Relaxed point defects in Cs4S7 (P1)

Each is one defect in a periodic cell, named by the atoms that it adds and removes. Nearby atoms may have rearranged, and its site needn't be the most stable one. Unless it was free, the lattice is the bulk crystal's, which may come from another functional.

One interstitial H atom (Cs20HS35, charge +1), loosely relaxed in r2SCAN+rVV10:
56
Lattice="-2.1919 -6.8016 8.6268 -5.013 6.4896 8.2101 -13.3421 0.9413 -8.0198" pbc="T T T"
Cs -12.432 1.492 -4.834
S -13.219 -1.672 -3.576
Cs -15.708 4.328 -1.841
Cs -10.815 -2.59 -1.644
S -11.801 2.143 -0.87
Cs -7.744 -0.15 -0.783
Cs -14.502 0.067 -0.726
S -13.789 -4.338 -0.634
S -4.301 0.041 0.122
S -11.093 0.527 0.239
S -13.09 3.207 0.371
S -15.159 -3.288 0.532
Cs -9.856 3.442 1.743
Cs -16.521 3.615 1.827
H -7.447 -3.152 1.881
Cs -11.995 -2.948 2.007
S -13.932 6.285 2.788
S -2.395 -0.895 2.949
S -9.374 -0.473 2.954
S -15.96 -0.251 3.24
Cs -5.857 0.863 3.239
Cs -12.69 1.143 3.453
S -6.805 4.207 3.649
S -6.857 -2.477 3.926
S -8.889 -2.248 3.892
S -13.761 4.559 3.887
S -1.876 -2.56 4.059
S -2.509 0.71 4.216
S -4.863 4.117 4.244
S -15.549 -1.946 4.33
S -9.27 1.039 4.326
S -11.201 -5.435 4.519
S -16.017 1.319 4.558
S -11.88 4.329 4.659
S -13.591 -1.986 4.905
Cs -9.08 3.718 6.212
Cs -4.463 -3.047 6.323
Cs -11.04 -2.914 6.618
S -5.112 1.3 7.238
Cs -5.914 5.919 7.186
Cs -7.873 -0.591 7.319
S -7.1 -5.18 7.539
Cs -14.733 -0.285 7.718
S -11.997 1.954 7.726
S -6.431 2.489 8.323
S -4.542 -0.267 8.481
S -11.313 0.252 8.647
S -8.313 -3.931 8.686
S -18.051 0.589 8.735
S -13.318 2.878 9.077
Cs -9.401 2.85 9.995
Cs -5.048 -3.792 10.113
S -9.397 -0.834 11.296
Cs -6.024 0.518 11.732
Cs -12.815 0.607 12.057
S -9.437 0.653 12.713

One interstitial H atom (Cs20HS35, charge -1), loosely relaxed in r2SCAN+rVV10:
56
Lattice="-2.1919 -6.8016 8.6268 -5.013 6.4896 8.2101 -13.3421 0.9413 -8.0198" pbc="T T T"
Cs -12.514 1.356 -5.06
S -13.127 -1.729 -3.553
Cs -15.548 4.397 -1.997
S -11.892 2.218 -0.928
Cs -14.449 -0.013 -0.669
Cs -7.681 -0.382 -0.459
S -11.01 0.666 0.144
S -4.266 -0.007 0.234
S -13.196 3.215 0.346
S -15.247 -3.387 0.47
Cs -9.96 3.689 1.69
Cs -16.479 3.573 1.78
Cs -12.295 -2.554 2.117
S -14.042 6.251 2.626
S -9.214 -0.476 2.941
S -2.426 -1.064 3.09
S -15.649 -0.51 3.069
Cs -5.8 0.806 3.438
Cs -12.674 1.434 3.438
S -6.813 4.202 3.76
S -11.331 -5.267 4.038
S -13.813 4.757 4.025
S -8.923 -2.129 4.119
S -9.195 1.184 4.15
S -1.806 -2.706 4.176
S -15.41 -2.217 4.19
S -2.454 0.557 4.341
S -4.849 4.126 4.305
S -16.014 1.08 4.355
S -6.936 -2.346 4.575
S -11.865 4.639 4.656
S -12.264 -1.304 5.218
H -11.113 -0.63 5.48
Cs -9.184 3.659 6.277
Cs -4.428 -3.116 6.43
Cs -15.81 3.436 6.657
Cs -10.772 -3.673 6.799
Cs -5.946 5.835 7.151
S -5.237 1.42 7.281
Cs -8.047 -0.561 7.407
S -18.916 2.13 7.43
Cs -14.525 -0.381 7.496
S -11.905 1.726 7.642
S -7.142 -5.164 7.767
S -4.557 -0.197 8.404
S -6.544 2.514 8.488
S -17.957 0.669 8.552
S -11.232 0.138 8.799
S -13.154 2.856 8.863
S -8.203 -3.95 9.079
Cs -9.847 3.049 10.085
Cs -4.88 -3.8 10.288
S -9.426 -0.873 11.349
Cs -6.063 0.467 11.626
Cs -12.93 0.921 11.826
S -9.508 0.666 12.707

One interstitial H atom (Cs20HS35, atomic moments summing to 0.6 μB), relaxed in r2SCAN+rVV10:
56
Lattice="-2.1919 -6.8016 8.6268 -5.013 6.4896 8.2101 -13.3421 0.9413 -8.0198" pbc="T T T"
Cs -12.461 1.298 -5.103
S -13.158 -1.77 -3.569
Cs -15.617 4.357 -1.918
S -11.879 2.217 -0.895
S -13.903 -4.276 -0.751
Cs -14.454 0.008 -0.74
Cs -7.664 -0.372 -0.451
S -11.019 0.648 0.168
S -4.248 -0.008 0.255
S -13.194 3.205 0.374
S -15.23 -3.333 0.539
Cs -9.906 3.671 1.705
Cs -16.494 3.566 1.788
Cs -12.144 -2.629 2.065
S -14.032 6.231 2.628
S -2.392 -1.016 3.032
S -9.2 -0.463 2.958
S -15.67 -0.513 3.168
Cs -12.588 1.453 3.433
Cs -5.794 0.805 3.459
S -6.789 4.194 3.751
S -13.801 4.731 4.022
S -11.313 -5.296 4.059
S -8.915 -2.139 4.106
S -1.837 -2.66 4.152
S -15.479 -2.193 4.209
S -9.188 1.174 4.195
S -2.389 0.631 4.254
S -4.819 4.143 4.28
S -16.061 1.059 4.366
S -6.935 -2.349 4.588
S -11.859 4.633 4.669
S -12.399 -1.338 5.18
H -11.257 -0.65 5.404
Cs -9.16 3.681 6.278
Cs -4.43 -3.169 6.418
Cs -15.788 3.563 6.661
Cs -10.778 -3.63 6.77
Cs -5.95 5.889 7.119
S -5.201 1.379 7.311
Cs -8.043 -0.576 7.41
Cs -14.528 -0.358 7.649
S -11.886 1.718 7.635
S -7.128 -5.184 7.77
S -4.586 -0.263 8.426
S -17.983 0.691 8.515
S -6.477 2.527 8.483
S -11.21 0.138 8.79
S -13.146 2.843 8.842
S -8.215 -3.975 9.063
Cs -9.844 3.062 10.089
Cs -4.993 -3.829 10.204
S -9.428 -0.887 11.341
Cs -6.159 0.509 11.602
Cs -12.912 0.908 11.838
S -9.524 0.651 12.698
